Relaxed structures: Fddd TiGe2(010) on P63/mmc Zr3Al3C5(0001)

3 cells of TiGe2(010) on 7 of Zr3Al3C5(0001), with [30-1] along [5-4-10]; the film is strained by +1.8% and +1.2% in the plane and −0.4% along its normal. The learned potential PET-MAD placed the film on the substrate, for up to three pairs of terminations. DFT then relaxed up to 6 Å on each side of the interface, with the rest of the substrate held and the rest of the film rigid, and the same atoms of each slab alone.

The interface (21 Al, 35 C, 36 Ge, 18 Ti and 21 Zr atoms), relaxed in r2SCAN+rVV10:
131
Lattice="-1.6721 8.6887 0 -6.6886 -5.7924 0 0 0 40.32" pbc="T T F"
Al -5.02 -2.898 7.257
Al -6.692 -0.002 7.257
Al -3.348 -0.002 7.257
Al -0.003 -0.002 7.257
Al -5.02 2.894 7.257
Al -1.675 2.894 7.257
Al -3.348 5.79 7.257
C -6.692 -1.933 7.459
C -3.348 -1.933 7.459
C -5.02 0.963 7.459
C -1.675 0.963 7.459
C -6.692 3.859 7.459
C -3.348 3.859 7.459
C -1.675 6.755 7.459
Al -6.687 -1.93 9.424
Al -3.343 -1.93 9.424
Al -5.015 0.966 9.424
Al -1.671 0.967 9.424
Al -6.687 3.863 9.424
Al -3.343 3.863 9.424
Al -1.671 6.759 9.424
C -6.687 -5.791 10.305
C -5.015 -2.895 10.305
C -6.687 0.001 10.305
C -3.343 0.001 10.305
C -5.015 2.897 10.305
C -1.671 2.897 10.305
C -3.343 5.794 10.305
Zr -6.688 -3.862 11.729
Zr -5.016 -0.965 11.729
Zr -1.672 -0.965 11.729
Zr -6.689 1.931 11.729
Zr -3.344 1.931 11.729
Zr -5.016 4.827 11.729
Zr -1.672 4.827 11.729
C -6.689 -1.931 12.983
C -3.344 -1.931 12.983
C -5.016 0.965 12.983
C -1.672 0.965 12.983
C -6.689 3.862 12.983
C -3.344 3.862 12.983
C -1.672 6.758 12.983
Zr -6.688 -5.789 14.379
Zr -5.019 -2.896 14.378
Zr -6.687 0.004 14.387
Zr -3.345 0 14.374
Zr -5.016 2.894 14.376
Zr -1.674 2.899 14.379
Zr -3.344 5.798 14.375
C -1.667 -0.97 15.742
C -3.345 1.936 15.74
C -6.686 -3.85 15.754
C -5.022 -0.968 15.753
C -6.694 1.93 15.756
C -5.019 4.825 15.752
C -1.665 4.834 15.765
Zr -6.686 -1.946 17.05
Zr -3.349 -1.935 17.047
Zr -5.003 0.961 17.046
Zr -1.676 0.959 17.03
Zr -3.356 3.869 17.026
Zr -1.682 6.776 17.04
Zr -6.685 3.866 17.052
C -3.333 -0.007 18.446
C -0.03 0.009 18.538
C -4.998 2.892 18.505
C -3.357 5.814 18.549
C -5.021 -2.897 18.567
C -6.667 0.025 18.642
C -1.671 2.899 18.551
Al -1.685 -0.957 19.333
Al -6.686 1.972 19.324
Al -3.326 1.951 19.282
Al -1.693 4.83 19.266
Al -6.705 -3.85 19.366
Al -4.984 -0.982 19.352
Al -5.027 4.814 19.371
Ge -3.47 0.344 21.242
Ge -6.532 3.561 21.361
Ge -1.756 4.814 21.7
Ti -0.823 0.531 21.973
Ge -6.549 -2.908 22.14
Ti -5.903 -0.375 22.055
Ti -4.238 4.41 22.226
Ge -3.498 6.894 22.293
Ge -5.004 1.972 22.78
Ge -2.413 2.479 23.249
Ge -4.232 -2.319 23.318
Ge -7.62 1.517 23.276
Ti -3.367 0.055 24.02
Ti -6.713 3.961 24.027
Ti -1.708 4.919 24.212
Ge -0.849 0.56 24.739
Ge -5.882 -0.445 24.779
Ge -4.209 4.446 24.856
Ge -6.7 -2.834 25.499
Ge -5.041 1.993 25.499
Ge -3.389 6.86 25.488
Ti -2.522 2.505 26.14
Ti -4.212 -2.329 26.187
Ti -7.558 1.527 26.158
Ge -3.366 0.083 26.915
Ge -6.711 3.945 26.915
Ge -1.694 4.91 26.915
Ge -5.873 -0.399 27.651
Ge -0.857 0.566 27.651
Ge -4.201 4.428 27.651
Ti -6.712 -2.813 28.386
Ti -5.04 2.014 28.386
Ti -3.368 6.841 28.386
Ge -4.203 -2.326 29.101
Ge -7.548 1.536 29.101
Ge -2.531 2.501 29.101
Ge -3.365 0.088 29.717
Ge -6.709 3.95 29.717
Ge -1.693 4.915 29.717
Ti -5.873 -0.397 30.396
Ti -0.857 0.568 30.396
Ti -4.201 4.429 30.396
Ge -6.705 -2.815 31.348
Ge -5.033 2.012 31.348
Ge -3.361 6.839 31.348
Ge -4.197 -2.337 31.962
Ge -7.541 1.524 31.962
Ge -2.525 2.49 31.962
Ti -3.369 0.077 32.42
Ti -6.713 3.938 32.42
Ti -1.697 4.904 32.42
Ge -5.872 -0.419 33.115
Ge -0.856 0.547 33.115
Ge -4.2 4.408 33.115

The strained slab of Fddd TiGe2(010) alone (36 Ge and 18 Ti atoms), relaxed in r2SCAN+rVV10:
54
Lattice="-1.6721 8.6887 0 -6.6886 -5.7924 0 0 0 25.6" pbc="T T F"
Ge -3.429 -0.045 6.896
Ge -6.774 3.819 6.896
Ge -1.757 4.784 6.895
Ti -5.944 -0.411 7.614
Ti -0.927 0.554 7.614
Ti -4.271 4.416 7.614
Ge -6.692 -2.852 8.008
Ge -5.018 1.974 8.007
Ge -3.346 6.801 8.01
Ge -4.207 -2.304 8.721
Ge -7.55 1.558 8.721
Ge -2.534 2.523 8.722
Ti -3.396 0.106 9.635
Ti -6.741 3.967 9.635
Ti -1.724 4.932 9.635
Ge -5.903 -0.393 10.324
Ge -0.886 0.573 10.324
Ge -4.231 4.434 10.324
Ge -6.734 -2.803 10.984
Ge -5.062 2.024 10.985
Ge -3.39 6.851 10.984
Ti -4.224 -2.316 11.665
Ti -7.568 1.545 11.665
Ti -2.552 2.511 11.665
Ge -3.389 0.097 12.436
Ge -6.733 3.959 12.436
Ge -1.716 4.924 12.436
Ge -5.896 -0.385 13.172
Ge -0.879 0.58 13.172
Ge -4.223 4.442 13.172
Ti -6.734 -2.799 13.907
Ti -5.062 2.028 13.907
Ti -3.39 6.855 13.907
Ge -4.226 -2.312 14.622
Ge -7.57 1.55 14.622
Ge -2.553 2.515 14.622
Ge -3.387 0.102 15.238
Ge -6.731 3.964 15.238
Ge -1.715 4.929 15.238
Ti -5.896 -0.384 15.917
Ti -0.879 0.582 15.917
Ti -4.223 4.444 15.917
Ge -6.727 -2.801 16.869
Ge -5.055 2.026 16.869
Ge -3.383 6.853 16.869
Ge -4.219 -2.323 17.483
Ge -7.564 1.538 17.483
Ge -2.547 2.504 17.483
Ti -3.391 0.091 17.942
Ti -6.735 3.952 17.942
Ti -1.719 4.918 17.942
Ge -5.895 -0.405 18.637
Ge -0.878 0.561 18.637
Ge -4.223 4.422 18.637

The interface (21 Al, 35 C, 36 Ge, 18 Ti and 21 Zr atoms), relaxed in r2SCAN+rVV10:
131
Lattice="-1.6721 8.6887 0 -6.6886 -5.7924 0 0 0 38.4" pbc="T T F"
Al -6.688 -3.86 6.593
Al -5.016 -0.964 6.593
Al -1.671 -0.964 6.593
Al -6.688 1.932 6.593
Al -3.344 1.932 6.593
Al -5.016 4.828 6.593
Al -1.671 4.829 6.593
C -5.015 -2.897 7.029
C -6.687 0 7.029
C -3.343 -0.001 7.029
C -8.359 2.896 7.029
C -5.015 2.896 7.029
C -1.671 2.896 7.029
C -3.343 5.792 7.029
Zr -6.69 -1.931 8.812
Zr -3.346 -1.931 8.812
Zr -5.018 0.966 8.812
Zr -1.674 0.966 8.812
Zr -6.69 3.862 8.812
Zr -3.346 3.862 8.812
Zr -1.674 6.758 8.812
C -6.69 -3.863 10.021
C -5.018 -0.967 10.021
C -1.673 -0.967 10.021
C -6.69 1.929 10.021
C -3.345 1.929 10.021
C -5.018 4.826 10.021
C -1.673 4.826 10.021
Zr -5.016 -2.896 11.419
Zr -6.689 0 11.419
Zr -3.344 0 11.419
Zr 0 0 11.419
Zr -5.016 2.896 11.419
Zr -1.672 2.896 11.419
Zr -3.344 5.792 11.419
C -6.689 -1.931 12.804
C -3.344 -1.931 12.804
C -5.016 0.965 12.804
C -1.672 0.965 12.804
C -6.689 3.862 12.804
C -3.344 3.862 12.804
C -1.672 6.758 12.804
Zr -6.682 -3.857 14.032
Zr -1.696 -0.972 14.039
Zr -6.668 1.934 14.037
Zr -3.328 1.945 14.025
Zr -5.015 4.811 14.04
Zr -1.687 4.813 14.033
Zr -5.035 -0.969 14.05
C -1.699 2.885 15.534
C -5.051 -2.918 15.559
C -6.654 -0.003 15.648
C -5.012 2.942 15.56
C -3.356 5.767 15.606
C -3.309 0.031 15.681
C -6.661 -5.763 15.842
Al -1.693 6.719 16.247
Al -6.749 -2.022 16.292
Al -3.4 -1.975 16.26
Al -4.958 1.087 16.284
Al -1.657 1.055 16.353
Al -3.334 3.813 16.379
Al -6.603 3.911 16.394
Al -6.594 0.017 17.861
Al -3.381 -0.045 18.071
C -3.376 -1.939 18.207
Al -8.335 2.806 18.154
Al -3.387 5.833 18.162
C -6.769 -1.869 18.271
C -5.002 0.952 18.295
C -1.622 6.667 18.256
C -3.365 3.902 18.399
Al -5.081 -2.75 18.494
C -1.63 0.973 18.539
Al -4.944 2.827 18.643
C -6.713 3.874 18.558
Al -1.69 2.969 18.738
Ge -1.095 5.524 19.965
Ge -2.528 0.363 20.323
Ge -5.927 4.439 20.387
Ti -5.092 0.08 20.583
Ti -6.757 -4.813 20.794
Ti -3.428 4.622 20.756
Ge -5.868 -2.371 21.386
Ge -2.661 7.206 21.447
Ge -4.312 2.345 21.515
Ge -1.733 2.871 21.856
Ge -6.804 1.908 22.093
Ge -3.437 -1.959 22.21
Ti -7.592 -0.513 22.78
Ti -2.606 0.477 22.93
Ti -5.938 4.295 22.966
Ge -6.796 -4.822 23.554
Ge -5.12 -0.027 23.561
Ge -3.4 4.777 23.59
Ge -5.944 -2.428 24.309
Ge -4.265 2.378 24.327
Ge -2.595 7.211 24.289
Ti -3.427 -1.967 25.009
Ti -6.787 1.901 24.982
Ti -1.755 2.864 24.962
Ge -7.616 -0.516 25.727
Ge -2.599 0.45 25.727
Ge -5.944 4.311 25.727
Ge -6.778 -4.859 26.463
Ge -5.106 -0.032 26.463
Ge -3.434 4.795 26.463
Ti -5.945 -2.446 27.198
Ti -4.273 2.381 27.198
Ti -2.601 7.208 27.198
Ge -3.436 -1.959 27.913
Ge -6.78 1.902 27.913
Ge -1.764 2.868 27.913
Ge -7.614 -0.51 28.529
Ge -2.598 0.455 28.529
Ge -5.942 4.317 28.529
Ti -6.778 -4.858 29.208
Ti -5.106 -0.031 29.208
Ti -3.434 4.796 29.208
Ge -5.938 -2.449 30.16
Ge -4.266 2.378 30.16
Ge -2.594 7.205 30.16
Ge -3.43 -1.97 30.774
Ge -6.774 1.891 30.774
Ge -1.758 2.857 30.774
Ti -7.618 -0.522 31.233
Ti -2.602 0.444 31.233
Ti -5.946 4.305 31.233
Ge -6.777 -4.879 31.928
Ge -5.105 -0.052 31.928
Ge -3.433 4.775 31.928
